Relaxed structures: Fdd2 Au2O3(010) on Pnma YAlO3(001)

4 cells of Au2O3(010) on 2 of YAlO3(001), with [001] along [010]; the film is strained by +0.7% and −4.3% in the plane and +1.5% along its normal. The learned potential PET-MAD placed the film on the substrate, for up to three pairs of terminations. DFT then relaxed up to 6 Å on each side of the interface, with the rest of the substrate held and the rest of the film rigid, and the same atoms of each slab alone.

The interface (28 Al, 56 Au, 168 O and 28 Y atoms), relaxed in r2SCAN+rVV10:
280
Lattice="0 7.3587 0 -10.6164 0 0 0 0 53.76" pbc="T T F"
O -8.899 0.129 6.83
O -3.591 0.129 6.83
O -8.899 3.551 6.827
O -3.59 3.551 6.827
O -10.599 5.519 7.369
O -5.291 5.519 7.369
Y -8.189 5.521 7.635
Y -2.881 5.521 7.635
Y -7.851 1.843 7.665
Y -2.543 1.843 7.665
Al -10.458 3.725 7.792
Al -5.15 3.725 7.792
Al -10.459 7.313 7.793
Al -5.151 7.313 7.793
O -5.518 1.84 7.862
O -0.21 1.84 7.862
O -6.829 3.954 8.754
O -1.521 3.954 8.754
O -6.828 7.083 8.756
O -1.52 7.083 8.756
O -9.535 3.957 9.345
O -4.227 3.957 9.345
O -9.534 7.078 9.344
O -4.226 7.078 9.344
O -8.104 1.839 9.877
O -2.796 1.839 9.877
Y -5.6 5.519 10.223
Y -0.292 5.519 10.223
Al -7.952 0.001 10.309
Al -2.644 0.001 10.309
Al -7.952 3.677 10.309
Al -2.644 3.677 10.309
Y -10.363 1.84 10.363
Y -5.055 1.84 10.363
O -7.826 5.518 10.734
O -2.518 5.518 10.734
O -6.411 0.337 11.381
O -1.103 0.337 11.381
O -6.411 3.342 11.381
O -1.103 3.342 11.381
O -9.051 0.328 11.851
O -3.743 0.328 11.851
O -9.051 3.351 11.851
O -3.743 3.351 11.851
O -10.505 5.519 12.466
O -5.197 5.519 12.466
Y -7.686 1.84 12.835
Y -2.378 1.84 12.835
Al -5.308 0 12.896
Al 0 0 12.896
Al -5.308 3.679 12.896
Al 0 3.679 12.896
Y -8.239 5.519 12.956
Y -2.93 5.519 12.956
O -5.419 1.84 13.325
O -0.111 1.84 13.325
O -6.864 4.001 13.962
O -1.556 4.001 13.962
O -6.864 7.037 13.962
O -1.556 7.037 13.962
O -9.518 4.001 14.413
O -4.21 4.001 14.413
O -9.518 7.037 14.413
O -4.21 7.037 14.413
O -8.073 1.84 15.05
O -2.765 1.84 15.05
Y -5.585 5.519 15.419
Y -0.276 5.519 15.419
Al -7.962 0 15.48
Al -2.654 0 15.48
Y -10.34 1.84 15.54
Y -5.032 1.84 15.54
Al -7.962 3.679 15.48
Al -2.654 3.679 15.48
O -7.851 5.519 15.909
O -2.543 5.519 15.909
O -6.406 0.322 16.546
O -1.098 0.322 16.546
O -6.406 3.357 16.546
O -1.098 3.357 16.546
O -9.06 0.322 16.997
O -3.752 0.322 16.997
O -9.06 3.357 16.997
O -3.752 3.357 16.997
O -10.505 5.519 17.634
O -5.197 5.519 17.634
Y -7.686 1.84 18.003
Y -2.378 1.84 18.003
Al -5.308 0 18.064
Al 0 0 18.064
Al -5.308 3.679 18.064
Al 0 3.679 18.064
Y -8.239 5.519 18.125
Y -2.93 5.519 18.125
O -5.419 1.84 18.493
O -0.111 1.84 18.493
O -1.59 4.009 19.046
O -6.872 4.005 19.114
O -6.866 7.026 19.13
O -1.588 7.034 19.052
O -9.479 3.973 19.604
O -4.205 3.982 19.608
O -9.476 7.06 19.6
O -4.209 7.064 19.612
O -2.772 1.844 20.235
O -8.059 1.833 20.294
Y -0.313 5.532 20.47
Y -5.579 5.514 20.579
Al -2.636 0.017 20.657
Y -5.012 1.813 20.727
Y -10.319 1.854 20.684
Al -7.908 3.665 20.69
Al -2.641 3.678 20.656
Al -7.923 7.346 20.709
O -7.854 5.501 21.144
O -2.591 5.527 21.09
O -0.972 0.153 21.42
O -0.97 3.561 21.405
O -6.313 0.186 21.644
O -6.286 3.476 21.598
O -3.603 0.292 22.322
O -3.601 3.373 22.328
O -8.974 0.292 22.406
O -8.952 3.357 22.438
O -10.418 5.547 22.787
Al -0.12 0.079 22.947
Al -0.12 3.677 22.931
O -5.063 5.477 22.924
Al -5.317 3.613 23.11
O -0.381 1.903 23.184
Al -5.303 7.353 23.151
Y -2.868 5.624 23.328
O -5.342 1.779 23.427
Y -8.22 5.374 23.381
Y -7.833 1.669 23.763
Y -2.662 1.956 23.835
O -1.478 4.057 24.102
O -1.505 7.308 24.126
O -6.791 6.922 24.243
O -6.766 3.628 24.278
O -4.152 3.649 25.125
O -4.205 7.142 25.088
O -9.622 1.538 25.327
O -9.594 5.295 25.352
Au -5.771 2.641 25.828
Au -0.469 3.982 25.822
Au -5.802 6.12 25.83
Au -0.5 0.199 25.851
O -7.211 1.344 26.133
O -1.943 2.754 26.293
O -7.202 4.904 26.459
O -1.954 6.416 26.496
Au -3.367 0.357 26.893
Au -3.303 4.071 26.902
Au -8.701 2.252 26.971
Au -8.687 5.96 27.032
O -4.836 1.746 27.381
O -4.785 5.42 27.425
O -10.157 3.586 27.533
O -10.148 7.332 27.56
O -2.245 0.814 28.542
O -7.503 2.727 28.56
O -2.214 4.459 28.566
O -7.488 6.423 28.599
Au -6.045 1.337 29.003
Au -6.023 5.005 29.026
Au -0.734 3.134 29.064
Au -0.743 6.842 29.069
O -4.651 0.11 29.598
O -4.638 3.77 29.623
O -9.93 1.94 29.662
O -9.945 5.639 29.67
Au -3.244 1.315 30.213
Au -8.527 3.166 30.233
Au -3.231 4.981 30.226
Au -8.529 6.849 30.248
O -7.064 0.839 30.699
O -1.756 2.678 30.699
O -7.064 4.518 30.699
O -1.756 6.358 30.699
O -4.409 1.761 31.819
O -9.717 3.6 31.819
O -4.409 5.44 31.819
O -9.717 7.28 31.819
Au -5.885 0.386 32.289
Au -0.577 2.225 32.289
Au -5.885 4.065 32.289
Au -0.577 5.905 32.289
O -1.987 1.006 32.887
O -7.295 2.846 32.887
O -1.987 4.686 32.887
O -7.295 6.525 32.887
Au -8.699 0.391 33.489
Au -3.391 2.23 33.489
Au -8.699 4.07 33.489
Au -3.391 5.91 33.489
O -10.179 1.746 33.96
O -4.87 3.585 33.96
O -10.179 5.425 33.96
O -4.87 7.265 33.96
O -7.527 0.823 35.086
O -2.219 2.662 35.086
O -7.527 4.502 35.086
O -2.219 6.342 35.086
Au -0.74 1.306 35.555
Au -6.048 3.146 35.555
Au -0.74 4.985 35.555
Au -6.048 6.825 35.555
O -9.952 0.081 36.156
O -4.644 1.921 36.156
O -9.952 3.761 36.156
O -4.644 5.6 36.156
Au -8.543 1.301 36.757
Au -3.235 3.141 36.757
Au -8.543 4.981 36.757
Au -3.235 6.82 36.757
O -1.756 0.839 37.226
O -7.064 2.678 37.226
O -1.756 4.518 37.226
O -7.064 6.358 37.226
O -9.717 1.761 38.346
O -4.409 3.6 38.346
O -9.717 5.44 38.346
O -4.409 7.28 38.346
Au -0.577 0.386 38.817
Au -5.885 2.225 38.817
Au -0.577 4.065 38.817
Au -5.885 5.905 38.817
O -7.295 1.006 39.414
O -1.987 2.846 39.414
O -7.295 4.686 39.414
O -1.987 6.525 39.414
Au -3.391 0.391 40.016
Au -8.699 2.23 40.016
Au -3.391 4.07 40.016
Au -8.699 5.91 40.016
O -4.87 1.746 40.487
O -10.179 3.585 40.487
O -4.87 5.425 40.487
O -10.179 7.265 40.487
O -2.219 0.823 41.614
O -7.527 2.662 41.614
O -2.219 4.502 41.614
O -7.527 6.342 41.614
Au -6.056 1.307 42.087
Au -0.748 3.146 42.087
Au -6.056 4.986 42.087
Au -0.748 6.826 42.087
O -4.637 0.101 42.661
O -9.945 1.94 42.661
O -4.637 3.78 42.661
O -9.945 5.62 42.661
Au -3.242 1.335 43.271
Au -8.55 3.175 43.271
Au -3.242 5.014 43.271
Au -8.55 6.854 43.271
O -7.075 0.846 43.761
O -1.767 2.686 43.761
O -7.075 4.526 43.761
O -1.767 6.365 43.761
O -9.738 0.063 44.763
O -4.43 1.902 44.763
O -9.738 3.742 44.763
O -4.43 5.582 44.763
Au -5.843 0.601 45.412
Au -0.534 2.44 45.412
Au -5.843 4.28 45.412
Au -0.534 6.12 45.412
O -1.97 1.325 46.24
O -7.278 3.165 46.24
O -1.97 5.005 46.24
O -7.278 6.844 46.24
Au -8.642 0.882 46.459
Au -3.333 2.722 46.459
Au -8.642 4.562 46.459
Au -3.333 6.401 46.459
O -4.641 0.419 46.946
O -9.95 2.259 46.946
O -4.641 4.099 46.946
O -9.95 5.939 46.946

The strained slab of Fdd2 Au2O3(010) alone (56 Au and 84 O atoms), relaxed in r2SCAN+rVV10:
140
Lattice="0 7.3587 0 -10.6164 0 0 0 0 35.84" pbc="T T F"
O -4.624 0.321 7.143
O -9.931 2.158 7.142
O -4.624 4 7.143
O -9.932 5.838 7.143
Au -0.646 0.794 7.631
Au -5.955 2.634 7.63
Au -0.646 4.473 7.632
Au -5.955 6.314 7.631
O -7.335 1.281 7.971
O -2.027 3.121 7.972
O -7.335 4.961 7.973
O -2.027 6.8 7.972
Au -3.472 0.586 8.684
Au -8.781 2.426 8.684
Au -3.472 4.266 8.684
Au -8.78 6.105 8.685
O -10.168 0.062 9.316
O -4.859 1.902 9.316
O -10.167 3.742 9.317
O -4.859 5.581 9.316
O -2.243 0.863 10.322
O -7.551 2.702 10.321
O -2.243 4.542 10.321
O -7.551 6.382 10.322
Au -6.074 1.361 10.816
Au -0.766 3.201 10.816
Au -6.074 5.04 10.816
Au -0.767 6.88 10.816
O -4.68 0.137 11.421
O -9.988 1.977 11.421
O -4.68 3.817 11.422
O -9.988 5.656 11.421
Au -3.255 1.334 11.994
Au -8.563 3.174 11.994
Au -3.255 5.013 11.994
Au -8.563 6.853 11.994
O -7.092 0.843 12.465
O -1.784 2.683 12.465
O -7.092 4.523 12.465
O -1.784 6.362 12.465
O -4.436 1.765 13.586
O -9.745 3.605 13.586
O -4.436 5.445 13.586
O -9.745 7.284 13.586
Au -5.913 0.39 14.056
Au -0.605 2.23 14.056
Au -5.913 4.069 14.056
Au -0.605 5.909 14.056
O -2.014 1.011 14.653
O -7.323 2.851 14.653
O -2.014 4.69 14.653
O -7.323 6.53 14.653
Au -8.727 0.395 15.255
Au -3.418 2.235 15.255
Au -8.727 4.075 15.255
Au -3.418 5.914 15.255
O -10.206 1.75 15.726
O -4.898 3.59 15.726
O -10.206 5.429 15.726
O -4.898 7.269 15.726
O -7.554 0.827 16.853
O -2.246 2.667 16.853
O -7.554 4.507 16.853
O -2.246 6.346 16.853
Au -0.767 1.311 17.321
Au -6.075 3.15 17.321
Au -0.767 4.99 17.321
Au -6.075 6.83 17.321
O -9.979 0.086 17.922
O -4.671 1.925 17.922
O -9.979 3.765 17.922
O -4.671 5.605 17.922
Au -8.57 1.306 18.523
Au -3.262 3.145 18.523
Au -8.57 4.985 18.523
Au -3.262 6.825 18.523
O -1.784 0.843 18.992
O -7.092 2.683 18.992
O -1.784 4.523 18.992
O -7.092 6.362 18.992
O -9.745 1.765 20.113
O -4.436 3.605 20.113
O -9.745 5.445 20.113
O -4.436 7.284 20.113
Au -0.605 0.39 20.583
Au -5.913 2.23 20.583
Au -0.605 4.069 20.583
Au -5.913 5.909 20.583
O -7.323 1.011 21.18
O -2.014 2.851 21.18
O -7.323 4.69 21.18
O -2.014 6.53 21.18
Au -3.418 0.395 21.782
Au -8.727 2.235 21.782
Au -3.418 4.075 21.782
Au -8.727 5.914 21.782
O -4.898 1.75 22.253
O -10.206 3.59 22.253
O -4.898 5.429 22.253
O -10.206 7.269 22.253
O -2.246 0.827 23.38
O -7.554 2.667 23.38
O -2.246 4.507 23.38
O -7.554 6.346 23.38
Au -6.083 1.311 23.853
Au -0.775 3.151 23.853
Au -6.083 4.991 23.853
Au -0.775 6.83 23.853
O -4.665 0.105 24.428
O -9.973 1.945 24.428
O -4.665 3.785 24.428
O -9.973 5.624 24.428
Au -3.27 1.339 25.037
Au -8.578 3.179 25.037
Au -3.27 5.019 25.037
Au -8.578 6.858 25.037
O -7.103 0.851 25.528
O -1.794 2.691 25.528
O -7.103 4.53 25.528
O -1.794 6.37 25.528
O -9.765 0.067 26.529
O -4.457 1.907 26.529
O -9.765 3.747 26.529
O -4.457 5.586 26.529
Au -5.87 0.605 27.178
Au -0.562 2.445 27.178
Au -5.87 4.285 27.178
Au -0.562 6.124 27.178
O -1.998 1.33 28.006
O -7.306 3.169 28.006
O -1.998 5.009 28.006
O -7.306 6.849 28.006
Au -8.669 0.887 28.225
Au -3.361 2.727 28.225
Au -8.669 4.566 28.225
Au -3.361 6.406 28.225
O -4.669 0.424 28.712
O -9.977 2.264 28.712
O -4.669 4.103 28.712
O -9.977 5.943 28.712

The interface (28 Al, 56 Au, 168 O and 28 Y atoms), relaxed in r2SCAN+rVV10:
280
Lattice="0 7.3587 0 -10.6164 0 0 0 0 53.76" pbc="T T F"
O -7.224 0.106 6.632
O -1.916 0.106 6.632
O -8.912 3.605 6.72
O -3.604 3.605 6.72
O -10.472 5.619 7.233
O -5.163 5.619 7.233
Y -7.856 1.975 7.618
Y -2.548 1.975 7.618
Y -8.159 5.644 7.56
Y -2.851 5.644 7.56
Al -10.424 3.791 7.704
Al -5.116 3.791 7.704
Al -5.666 7.308 7.661
Al -0.358 7.308 7.661
O -5.422 1.831 7.826
O -0.114 1.831 7.826
O -6.816 3.99 8.59
O -1.508 3.99 8.59
O -6.749 6.945 9.015
O -1.44 6.945 9.015
O -9.423 7.127 9.046
O -4.115 7.127 9.046
O -9.529 3.94 9.286
O -4.221 3.94 9.286
O -8.046 1.857 9.847
O -2.738 1.857 9.847
Y -5.52 5.529 10.222
Y -0.212 5.529 10.222
Y -10.365 1.824 10.274
Y -5.057 1.824 10.274
Al -7.955 3.687 10.288
Al -2.647 3.687 10.288
Al -7.955 7.352 10.293
Al -2.647 7.352 10.293
O -7.866 5.495 10.735
O -2.558 5.495 10.735
O -6.384 3.365 11.315
O -1.076 3.365 11.315
O -6.432 0.361 11.413
O -1.124 0.361 11.413
O -9.096 0.319 11.758
O -3.788 0.319 11.758
O -9.049 3.343 11.822
O -3.74 3.343 11.822
O -10.505 5.519 12.44
O -5.197 5.519 12.44
Y -7.686 1.84 12.808
Y -2.378 1.84 12.808
Al -5.308 0 12.869
Al 0 0 12.869
Al -5.308 3.679 12.869
Al 0 3.679 12.869
Y -8.239 5.519 12.93
Y -2.93 5.519 12.93
O -5.419 1.84 13.298
O -0.111 1.84 13.298
O -6.864 4.001 13.935
O -1.556 4.001 13.935
O -6.864 7.037 13.935
O -1.556 7.037 13.935
O -9.518 4.001 14.387
O -4.21 4.001 14.387
O -9.518 7.037 14.387
O -4.21 7.037 14.387
O -8.073 1.84 15.024
O -2.765 1.84 15.024
Y -5.585 5.519 15.392
Y -0.276 5.519 15.392
Al -7.962 0 15.453
Al -2.654 0 15.453
Y -10.34 1.84 15.514
Y -5.032 1.84 15.514
Al -7.962 3.679 15.453
Al -2.654 3.679 15.453
O -7.851 5.519 15.882
O -2.543 5.519 15.882
O -6.406 0.322 16.519
O -1.098 0.322 16.519
O -6.406 3.357 16.519
O -1.098 3.357 16.519
O -9.06 0.322 16.971
O -3.752 0.322 16.971
O -9.06 3.357 16.971
O -3.752 3.357 16.971
O -10.505 5.519 17.608
O -5.197 5.519 17.608
Al -5.308 0 18.037
Al 0 0 18.037
Y -7.686 1.84 17.976
Y -2.378 1.84 17.976
Al -5.308 3.679 18.037
Al 0 3.679 18.037
Y -8.239 5.519 18.098
Y -2.93 5.519 18.098
O -5.419 1.84 18.466
O -0.111 1.84 18.466
O -6.849 4.024 19.094
O -1.59 4.016 19.076
O -6.862 7.028 19.076
O -1.584 7.037 19.1
O -9.495 7.03 19.521
O -9.505 3.993 19.592
O -4.202 3.979 19.61
O -4.196 7.062 19.607
O -2.824 1.846 20.249
O -8.011 1.874 20.152
Y -5.619 5.537 20.473
Y -0.311 5.53 20.508
Al -7.937 0.035 20.645
Y -5.045 1.864 20.603
Al -2.631 0.016 20.719
Y -10.309 1.789 20.693
Al -7.939 3.658 20.677
Al -2.634 3.678 20.663
O -7.831 5.514 21.111
O -2.61 5.508 21.176
O -6.274 0.244 21.531
O -1.07 3.4 21.525
O -1.04 0.191 21.609
O -6.287 3.435 21.598
O -9.053 0.449 21.995
O -8.973 3.349 22.335
O -3.662 0.44 22.487
O -3.728 3.321 22.579
O -10.533 5.426 22.728
O -5.082 5.61 22.804
Al -0.11 3.62 22.981
Al -5.361 3.868 23.012
Al -5.307 7.341 22.967
Al -10.549 7.293 23.077
O -0.079 1.843 23.433
Y -8.269 5.305 23.359
Y -2.717 5.525 23.526
Y -2.407 1.82 23.911
O -6.228 1.027 24.037
Y -8.435 1.64 24.004
O -6.603 4.05 24.233
O -9.117 6.966 24.211
O -1.407 3.842 24.278
O -1.398 7.165 24.294
O -4.162 5.93 25.34
O -4.112 2.316 25.394
O -9.363 4.297 25.364
O -9.763 1.141 25.822
Au -5.61 1.055 25.949
Au -5.666 4.608 25.946
Au -0.362 3.283 25.99
Au -0.379 6.876 26.047
O -1.79 1.972 26.355
O -1.755 5.515 26.43
O -7.216 0.061 26.515
O -7.117 3.553 26.705
Au -3.25 3.022 27.11
Au -8.489 4.897 27.107
Au -3.24 6.623 27.075
Au -8.537 1.347 27.292
O -9.969 6.276 27.646
O -4.698 0.67 27.669
O -10.016 2.749 27.742
O -4.688 4.43 27.681
O -2.084 3.511 28.723
O -7.371 5.34 28.748
O -2.071 7.152 28.695
O -7.286 1.653 28.833
Au -0.592 2.183 29.245
Au -5.892 3.979 29.239
Au -0.576 5.816 29.213
Au -5.864 0.26 29.252
O -9.803 0.956 29.827
O -4.486 2.762 29.823
O -9.793 4.614 29.84
O -4.458 6.398 29.829
Au -3.064 0.279 30.401
Au -8.366 2.13 30.448
Au -3.078 3.975 30.412
Au -8.383 5.819 30.418
O -1.597 1.649 30.889
O -6.905 3.488 30.889
O -1.597 5.328 30.889
O -6.905 7.168 30.889
O -4.25 0.731 32.01
O -9.558 2.571 32.01
O -4.25 4.41 32.01
O -9.558 6.25 32.01
Au -0.419 1.196 32.48
Au -5.727 3.035 32.48
Au -0.419 4.875 32.48
Au -5.727 6.715 32.48
O -7.136 1.816 33.077
O -1.828 3.656 33.077
O -7.136 5.496 33.077
O -1.828 7.335 33.077
Au -3.232 1.201 33.679
Au -8.54 3.04 33.679
Au -3.232 4.88 33.679
Au -8.54 6.72 33.679
O -10.02 0.716 34.15
O -4.712 2.556 34.15
O -10.02 4.395 34.15
O -4.712 6.235 34.15
O -2.06 1.633 35.277
O -7.368 3.472 35.277
O -2.06 5.312 35.277
O -7.368 7.152 35.277
Au -0.581 0.276 35.745
Au -5.889 2.116 35.745
Au -0.581 3.956 35.745
Au -5.889 5.795 35.745
O -4.485 0.891 36.346
O -9.793 2.731 36.346
O -4.485 4.571 36.346
O -9.793 6.41 36.346
Au -8.384 0.272 36.947
Au -3.076 2.111 36.947
Au -8.384 3.951 36.947
Au -3.076 5.79 36.947
O -6.905 1.649 37.416
O -1.597 3.488 37.416
O -6.905 5.328 37.416
O -1.597 7.168 37.416
O -9.558 0.731 38.537
O -4.25 2.571 38.537
O -9.558 4.41 38.537
O -4.25 6.25 38.537
Au -5.727 1.196 39.007
Au -0.419 3.035 39.007
Au -5.727 4.875 39.007
Au -0.419 6.715 39.007
O -1.828 1.816 39.604
O -7.136 3.656 39.604
O -1.828 5.496 39.604
O -7.136 7.335 39.604
Au -8.54 1.201 40.206
Au -3.232 3.04 40.206
Au -8.54 4.88 40.206
Au -3.232 6.72 40.206
O -4.712 0.716 40.677
O -10.02 2.556 40.677
O -4.712 4.395 40.677
O -10.02 6.235 40.677
O -7.368 1.633 41.804
O -2.06 3.472 41.804
O -7.368 5.312 41.804
O -2.06 7.152 41.804
Au -5.897 0.277 42.277
Au -0.589 2.117 42.277
Au -5.897 3.956 42.277
Au -0.589 5.796 42.277
O -9.786 0.911 42.852
O -4.478 2.75 42.852
O -9.786 4.59 42.852
O -4.478 6.43 42.852
Au -3.084 0.305 43.461
Au -8.392 2.145 43.461
Au -3.084 3.985 43.461
Au -8.392 5.824 43.461
O -1.608 1.656 43.952
O -6.916 3.496 43.952
O -1.608 5.336 43.952
O -6.916 7.175 43.952
O -4.271 0.873 44.953
O -9.579 2.712 44.953
O -4.271 4.552 44.953
O -9.579 6.392 44.953
Au -0.376 1.411 45.602
Au -5.684 3.25 45.602
Au -0.376 5.09 45.602
Au -5.684 6.93 45.602
O -1.811 0.295 46.43
O -7.119 2.135 46.43
O -1.811 3.975 46.43
O -7.119 5.815 46.43
Au -3.175 1.692 46.649
Au -8.483 3.532 46.649
Au -3.175 5.372 46.649
Au -8.483 7.212 46.649
O -9.791 1.23 47.136
O -4.483 3.069 47.136
O -9.791 4.909 47.136
O -4.483 6.749 47.136
